Relaxed structures from a DFT study of these cases:
- the reaction CH3O3S* + H2O → MeSO3H + OH* at a full inhibitor layer of methanesulfonic acid (bound by MeSO3H + OH* → CH3SO3* + H2O; 4.2 per nm²) on amorphous HfO2 with 6.7 OH per nm²
- H2O adsorbed on a full inhibitor layer of methanesulfonic acid (bound by MeSO3H + OH* → CH3SO3* + H2O; 4.2 per nm²) on amorphous HfO2 with 6.7 OH per nm²

They can include metastable forms and reference structures, such as a clean host or a free molecule. Learned potentials proposed many of the starting structures, and made any amorphous part.

A slab (C5H26Hf28O74S5), relaxed in r2SCAN+rVV10 with the first 49 atoms held:
138
Lattice="11.0452 0 0 -0.3012 10.8186 0 0 0 30" pbc="T T F"
H 3.936 6.808 6
O 4.147 7.473 6.655
H 0.503 1.544 7.021
H 2.618 3.776 7.005
O 1.034 0.885 7.479
O 1.971 3.436 7.627
H 6.892 8.544 7.691
O 1.544 9.102 7.87
O 9.528 8.735 8.066
Hf 3.057 7.979 8.209
H 4.377 10.627 8.22
O 2.018 6.307 8.3
O 4.565 9.685 8.312
O 6.901 8.257 8.61
Hf -0.088 9.996 8.559
O 10.165 4.413 8.75
Hf 2.333 1.742 8.914
O 4.261 1.958 8.916
Hf 1.026 4.792 8.981
H 6.879 6.044 8.958
O 9.872 0.572 9.287
O 6.962 5.309 9.578
O 7.571 2.533 9.751
Hf 8.725 8.243 9.782
O 1.72 0.124 9.932
Hf 5.617 9.168 10.042
O 1.548 3.061 10.13
Hf 8.717 4.309 10.109
O 3.958 7.954 10.117
Hf 5.618 2.347 10.356
O 9.403 6.454 10.389
O 10.53 9.066 10.431
O 5.564 0.263 10.567
Hf 8.797 1.012 10.78
O 7.66 9.826 10.836
O 0.983 5.385 10.872
O 5.046 4.194 10.951
O 6.887 7.56 10.973
O 9.74 2.813 11.216
Hf 6.206 5.764 11.69
O 1.466 8.172 11.661
Hf 0.733 10.249 11.7
Hf -0.152 6.857 11.828
Hf 0.517 3.438 11.92
O 7.726 4.499 11.956
O 4.279 2.079 12.061
O 6.846 1.814 12.203
Hf 3.387 7.977 12.179
O 5.192 9.052 12.168
O 10.002 0.186 12.226
O 1.025 1.491 12.302
O 4.17 6.109 12.346
O 10.286 5.049 12.584
O 2.839 10.15 12.597
Hf 5.2 0.318 12.694
Hf 3.98 3.985 12.653
O 9.376 8.11 12.744
Hf 7.369 8.705 12.764
O 2.166 3.879 13.417
O 6.761 6.849 13.408
Hf 7.397 3.116 13.63
O 6.676 10.449 13.583
O 5.577 4.126 13.714
O 0.451 9.882 13.678
O 0.369 6.89 13.922
Hf 10.818 1.08 13.969
O -0.069 3.14 14.089
O 8.848 1.757 14.162
O 2.998 8.009 14.261
O 4.362 0.381 14.586
Hf 10.1 5.088 14.575
O 8.077 4.798 14.658
Hf 10.126 8.565 14.702
Hf 2.235 10.118 14.666
O 7.951 8.742 14.885
O 1.694 1.166 14.954
O 6.522 1.856 15.061
H 5.599 4.933 15.061
H 4.649 7.846 15.126
Hf 7.999 0.221 15.232
O 9.658 10.512 15.285
Hf 1.751 3.324 15.38
Hf 7.356 6.685 15.352
Hf 1.777 6.843 15.529
O 9.409 6.798 15.538
O 5.522 8.03 15.538
H 5.633 8.992 15.573
O 0.695 5.029 15.651
O 3.105 5.224 15.83
O 0.879 8.671 15.835
O 5.775 5.396 15.937
O 3.586 2.788 16.245
Hf 5.023 1.34 16.281
O 0.02 2.124 16.581
O 6.183 10.597 16.642
O 9.389 3.868 16.699
O 3.268 10.13 16.674
H 6.766 3.322 16.859
O 8.719 1.525 16.97
O 3.21 7.745 17.011
S 9.774 2.544 17.165
Hf 4.387 4.532 17.22
O 5.935 3.052 17.266
H 6.021 9.994 17.385
O 7.421 6.948 17.522
O 1.018 6.467 17.721
S 3.404 9.021 17.694
O 1.469 4.026 17.931
H 1.162 9.211 18.248
O 4.58 1.051 18.396
O 4.657 9.09 18.401
S 1.652 5.373 18.468
O 5.674 5.646 18.611
O 3.094 5.642 18.666
S 7.038 6.196 18.745
C 2.087 9.279 18.82
C 9.963 2.575 18.915
H 10.894 3.086 19.134
O 4.006 3.31 19.081
O 8.014 5.226 19.162
H 10.004 1.542 19.254
H 9.105 3.105 19.325
H 2.236 10.259 19.272
H 6.64 2.581 19.525
S 4.391 1.968 19.552
H 2.15 8.491 19.568
H 6.135 8.136 19.698
H 10.881 5.313 19.935
C 6.905 7.428 19.995
C 0.913 5.411 20.064
H 7.878 7.905 20.088
C 5.987 2.144 20.279
O 3.487 1.422 20.525
H 1.155 6.366 20.525
H 6.327 1.156 20.585
H 1.33 4.587 20.641
H 6.637 6.921 20.92
H 5.889 2.803 21.139

A slab (C5H26Hf28O74S5), relaxed in r2SCAN+rVV10 with the first 49 atoms held:
138
Lattice="11.0452 0 0 -0.3012 10.8186 0 0 0 30" pbc="T T F"
H 3.936 6.808 6
O 4.147 7.473 6.655
H 0.503 1.544 7.021
H 2.618 3.776 7.005
O 1.034 0.885 7.479
O 1.971 3.436 7.627
H 6.892 8.544 7.691
O 1.544 9.102 7.87
O 9.528 8.735 8.066
Hf 3.057 7.979 8.209
H 4.377 10.627 8.22
O 2.018 6.307 8.3
O 4.565 9.685 8.312
O 6.901 8.257 8.61
Hf -0.088 9.996 8.559
O 10.165 4.413 8.75
Hf 2.333 1.742 8.914
O 4.261 1.958 8.916
Hf 1.026 4.792 8.981
H 6.879 6.044 8.958
O 9.872 0.572 9.287
O 6.962 5.309 9.578
O 7.571 2.533 9.751
Hf 8.725 8.243 9.782
O 1.72 0.124 9.932
Hf 5.617 9.168 10.042
O 1.548 3.061 10.13
Hf 8.717 4.309 10.109
O 3.958 7.954 10.117
Hf 5.618 2.347 10.356
O 9.403 6.454 10.389
O 10.53 9.066 10.431
O 5.564 0.263 10.567
Hf 8.797 1.012 10.78
O 7.66 9.826 10.836
O 0.983 5.385 10.872
O 5.046 4.194 10.951
O 6.887 7.56 10.973
O 9.74 2.813 11.216
Hf 6.206 5.764 11.69
O 1.466 8.172 11.661
Hf 0.733 10.249 11.7
Hf -0.152 6.857 11.828
Hf 0.517 3.438 11.92
O 7.726 4.499 11.956
O 4.279 2.079 12.061
O 6.846 1.814 12.203
Hf 3.387 7.977 12.179
O 5.192 9.052 12.168
O 10.015 0.182 12.207
O 1.031 1.489 12.295
O 4.162 6.102 12.33
O 10.296 5.045 12.581
O 2.843 10.165 12.585
Hf 5.203 0.316 12.69
Hf 3.988 3.988 12.654
O 9.361 8.091 12.81
Hf 7.364 8.695 12.782
O 2.17 3.868 13.408
O 6.685 6.863 13.448
Hf 7.392 3.114 13.617
O 6.698 10.454 13.569
O 5.579 4.153 13.722
O 0.45 9.858 13.69
Hf 10.812 1.072 13.944
O 0.38 6.876 13.941
O 8.848 1.776 14.148
O -0.056 3.127 14.087
O 2.95 8.028 14.201
O 4.356 0.42 14.576
O 8.114 4.784 14.641
Hf 10.162 5.056 14.576
Hf 2.26 10.103 14.645
Hf 10.125 8.569 14.802
O 1.688 1.154 14.945
O 7.861 8.669 14.933
O 6.522 1.871 15.046
H 5.52 5.109 15.048
Hf 7.973 0.235 15.229
O 9.617 10.518 15.21
Hf 7.444 6.614 15.318
Hf 1.776 3.288 15.364
Hf 1.851 6.834 15.475
O 9.453 6.732 15.553
O 0.75 5.008 15.66
O 3.143 5.202 15.8
O 5.744 5.543 15.924
O 0.967 8.674 15.861
Hf 5.034 1.343 16.275
O 3.579 2.787 16.293
O 0.083 2.168 16.62
O 9.447 3.911 16.683
O 3.35 10.118 16.667
O 6.244 10.724 16.702
H 6.797 3.333 16.82
O 8.772 1.573 16.947
O 3.409 7.717 16.878
S 9.82 2.587 17.166
O 5.947 3.105 17.213
Hf 4.399 4.553 17.213
O 9.806 8.735 17.25
H 10.784 8.731 17.256
H 6.044 9.983 17.301
O 7.406 7.012 17.472
H 9.547 7.826 17.454
S 3.608 8.966 17.603
O 1.093 6.552 17.691
O 1.463 4.113 18.027
O 4.912 9.033 18.22
O 4.583 1.073 18.408
S 1.692 5.469 18.491
H 1.434 9.082 18.452
O 5.735 5.653 18.615
O 3.145 5.712 18.662
S 7.081 6.245 18.711
C 9.967 2.631 18.919
C 2.427 9.141 18.888
O 4.045 3.349 19.081
O 8.11 5.312 19.084
H 10.874 3.174 19.161
H 10.03 1.599 19.26
H 9.083 3.133 19.308
H 6.69 2.602 19.438
H 2.61 10.11 19.353
S 4.438 2.007 19.554
H 2.603 8.328 19.589
H 6.172 8.159 19.714
H -0.114 5.486 19.964
C 6.971 7.47 19.969
H 7.933 7.98 20.01
C 0.961 5.613 20.085
C 6.061 2.187 20.223
H 6.405 1.203 20.534
H 1.184 6.599 20.487
O 3.569 1.48 20.569
H 1.386 4.831 20.712
H 6.771 6.951 20.904
H 5.997 2.864 21.073

A slab (C5H24Hf28O73S5), relaxed in r2SCAN+rVV10 with the first 49 atoms held:
135
Lattice="11.0452 0 0 -0.3012 10.8186 0 0 0 30" pbc="T T F"
H 3.936 6.808 6
O 4.147 7.473 6.655
H 0.503 1.544 7.021
H 2.618 3.776 7.005
O 1.034 0.885 7.479
O 1.971 3.436 7.627
H 6.892 8.544 7.691
O 1.544 9.102 7.87
O 9.528 8.735 8.066
Hf 3.057 7.979 8.209
H 4.377 10.627 8.22
O 2.018 6.307 8.3
O 4.565 9.685 8.312
O 6.901 8.257 8.61
Hf -0.088 9.996 8.559
O 10.165 4.413 8.75
Hf 2.333 1.742 8.914
O 4.261 1.958 8.916
Hf 1.026 4.792 8.981
H 6.879 6.044 8.958
O 9.872 0.572 9.287
O 6.962 5.309 9.578
O 7.571 2.533 9.751
Hf 8.725 8.243 9.782
O 1.72 0.124 9.932
Hf 5.617 9.168 10.042
O 1.548 3.061 10.13
Hf 8.717 4.309 10.109
O 3.958 7.954 10.117
Hf 5.618 2.347 10.356
O 9.403 6.454 10.389
O 10.53 9.066 10.431
O 5.564 0.263 10.567
Hf 8.797 1.012 10.78
O 7.66 9.826 10.836
O 0.983 5.385 10.872
O 5.046 4.194 10.951
O 6.887 7.56 10.973
O 9.74 2.813 11.216
Hf 6.206 5.764 11.69
O 1.466 8.172 11.661
Hf 0.733 10.249 11.7
Hf -0.152 6.857 11.828
Hf 0.517 3.438 11.92
O 7.726 4.499 11.956
O 4.279 2.079 12.061
O 6.846 1.814 12.203
Hf 3.387 7.977 12.179
O 5.192 9.052 12.168
O 10.002 0.18 12.223
O 1.018 1.487 12.302
O 4.165 6.103 12.334
O 10.292 5.043 12.581
O 2.842 10.167 12.581
Hf 5.198 0.318 12.691
Hf 3.989 3.988 12.659
O 9.363 8.093 12.779
Hf 7.353 8.701 12.776
O 2.17 3.863 13.408
O 6.689 6.872 13.453
Hf 7.399 3.11 13.624
O 6.69 10.454 13.569
O 5.589 4.144 13.719
O 0.451 9.873 13.68
O 0.376 6.871 13.919
Hf 10.812 1.068 13.966
O -0.065 3.131 14.091
O 8.849 1.755 14.167
O 2.933 8.037 14.203
O 4.352 0.42 14.571
O 8.116 4.807 14.638
Hf 10.156 5.069 14.577
Hf 2.257 10.104 14.645
Hf 10.147 8.556 14.724
O 1.686 1.158 14.946
O 7.877 8.686 14.918
H 5.544 5.102 15.042
O 6.527 1.86 15.051
Hf 7.972 0.212 15.236
Hf 7.455 6.639 15.333
O 9.63 10.482 15.272
Hf 1.775 3.296 15.371
Hf 1.828 6.845 15.493
O 9.469 6.78 15.576
O 0.744 5.017 15.652
O 3.141 5.211 15.796
O 0.898 8.657 15.839
O 5.757 5.541 15.917
Hf 5.03 1.341 16.275
O 3.588 2.792 16.269
O 0.065 2.147 16.614
O 9.427 3.888 16.654
O 3.31 10.139 16.651
O 6.224 10.685 16.694
H 6.801 3.328 16.829
O 3.374 7.741 16.88
O 8.757 1.552 16.965
S 9.804 2.574 17.159
O 5.947 3.099 17.214
Hf 4.406 4.56 17.203
H 6.011 9.959 17.305
O 7.309 7.12 17.447
S 3.513 8.995 17.616
O 1.093 6.525 17.683
O 1.489 4.085 17.982
H 1.28 9.073 18.245
O 4.776 9.083 18.307
O 4.565 1.078 18.395
S 1.697 5.441 18.469
O 5.725 5.669 18.599
O 3.146 5.697 18.653
S 7.055 6.305 18.672
C 2.22 9.174 18.785
C 9.956 2.659 18.911
O 8.12 5.393 18.988
H 10.882 3.178 19.135
O 4.049 3.355 19.074
H 2.343 10.161 19.234
H 9.988 1.637 19.283
H 9.09 3.201 19.285
S 4.416 2.007 19.546
H 6.678 2.567 19.457
H 2.346 8.388 19.526
H 6.116 8.17 19.738
H -0.121 5.447 19.926
C 6.93 7.489 19.968
H 7.884 8.01 20.026
C 0.955 5.549 20.06
C 6.034 2.161 20.234
H 6.36 1.171 20.548
O 3.528 1.488 20.547
H 1.193 6.52 20.488
H 1.364 4.745 20.67
H 6.739 6.937 20.886
H 5.971 2.837 21.084

A slab (C4H22Hf28O71S4), relaxed in r2SCAN+rVV10 with the first 49 atoms held:
129
Lattice="11.0452 0 0 -0.3012 10.8186 0 0 0 30" pbc="T T F"
H 3.936 6.808 6
O 4.147 7.473 6.655
H 0.503 1.544 7.021
H 2.618 3.776 7.005
O 1.034 0.885 7.479
O 1.971 3.436 7.627
H 6.892 8.544 7.691
O 1.544 9.102 7.87
O 9.528 8.735 8.066
Hf 3.057 7.979 8.209
H 4.377 10.627 8.22
O 2.018 6.307 8.3
O 4.565 9.685 8.312
O 6.901 8.257 8.61
Hf -0.088 9.996 8.559
O 10.165 4.413 8.75
Hf 2.333 1.742 8.914
O 4.261 1.958 8.916
Hf 1.026 4.792 8.981
H 6.879 6.044 8.958
O 9.872 0.572 9.287
O 6.962 5.309 9.578
O 7.571 2.533 9.751
Hf 8.725 8.243 9.782
O 1.72 0.124 9.932
Hf 5.617 9.168 10.042
O 1.548 3.061 10.13
Hf 8.717 4.309 10.109
O 3.958 7.954 10.117
Hf 5.618 2.347 10.356
O 9.403 6.454 10.389
O 10.53 9.066 10.431
O 5.564 0.263 10.567
Hf 8.797 1.012 10.78
O 7.66 9.826 10.836
O 0.983 5.385 10.872
O 5.046 4.194 10.951
O 6.887 7.56 10.973
O 9.74 2.813 11.216
Hf 6.206 5.764 11.69
O 1.466 8.172 11.661
Hf 0.733 10.249 11.7
Hf -0.152 6.857 11.828
Hf 0.517 3.438 11.92
O 7.726 4.499 11.956
O 4.279 2.079 12.061
O 6.846 1.814 12.203
Hf 3.387 7.977 12.179
O 5.192 9.052 12.168
O 9.985 0.158 12.204
O 1.001 1.488 12.304
O 4.152 6.101 12.337
O 10.339 5.04 12.623
O 2.841 10.164 12.562
Hf 5.178 0.311 12.682
Hf 3.986 3.982 12.655
O 9.373 8.083 12.785
Hf 7.355 8.705 12.784
O 2.159 3.853 13.406
O 6.688 6.872 13.452
Hf 7.394 3.114 13.639
O 6.667 10.452 13.598
O 5.595 4.155 13.7
O 0.431 9.884 13.668
Hf 10.746 1.031 13.923
O 0.395 6.86 13.946
O 8.815 1.734 14.144
O 10.943 3.104 14.138
O 2.986 8.089 14.248
O 4.333 0.507 14.521
O 8.214 4.818 14.559
Hf 10.247 5.089 14.641
Hf 10.154 8.579 14.734
Hf 2.264 10.099 14.686
O 7.891 8.681 14.892
O 1.571 1.136 14.972
H 5.697 4.945 15.049
O 6.525 1.886 15.126
Hf 7.924 0.25 15.248
Hf 1.706 3.139 15.314
Hf 7.497 6.618 15.3
O 9.596 10.498 15.276
Hf 1.851 6.89 15.505
O 9.503 6.792 15.622
O 0.914 4.991 15.73
O 0.924 8.728 15.793
O 5.961 5.362 15.926
O 3.397 5.725 16.005
O 3.568 2.983 16.152
Hf 4.895 1.337 16.313
O 9.495 4.009 16.625
O 3.22 10.415 16.568
O 6.169 10.703 16.736
O 0.255 2.416 16.89
H 6.707 3.187 16.892
O 8.96 1.652 16.993
H 5.966 9.816 17.047
Hf 4.48 4.668 17.24
S 9.9 2.749 17.252
O 5.87 3.006 17.333
O 7.051 7.393 17.281
H 2.756 10.301 17.403
O 1.6 7.117 17.655
O 4.318 1.134 18.443
O 6.037 5.569 18.551
S 6.835 6.81 18.644
O 3.482 6.012 18.708
O 1.262 4.983 18.821
S 2.007 6.205 18.754
H 4.904 8.142 18.845
C 9.875 2.997 18.987
O 3.802 3.457 18.957
H 10.589 3.784 19.216
H 8.861 3.294 19.253
O 8.04 6.648 19.396
C 5.813 8.016 19.43
S 4.09 2.124 19.534
H 10.152 2.059 19.464
H 6.383 8.942 19.491
H 6.371 2.606 19.62
C 1.718 7.145 20.213
H 2.277 8.077 20.157
H 0.649 7.341 20.26
C 5.64 2.288 20.36
H 5.573 7.647 20.425
O 3.105 1.683 20.473
H 5.895 1.321 20.788
H 5.519 3.034 21.143
H 2.037 6.544 21.062
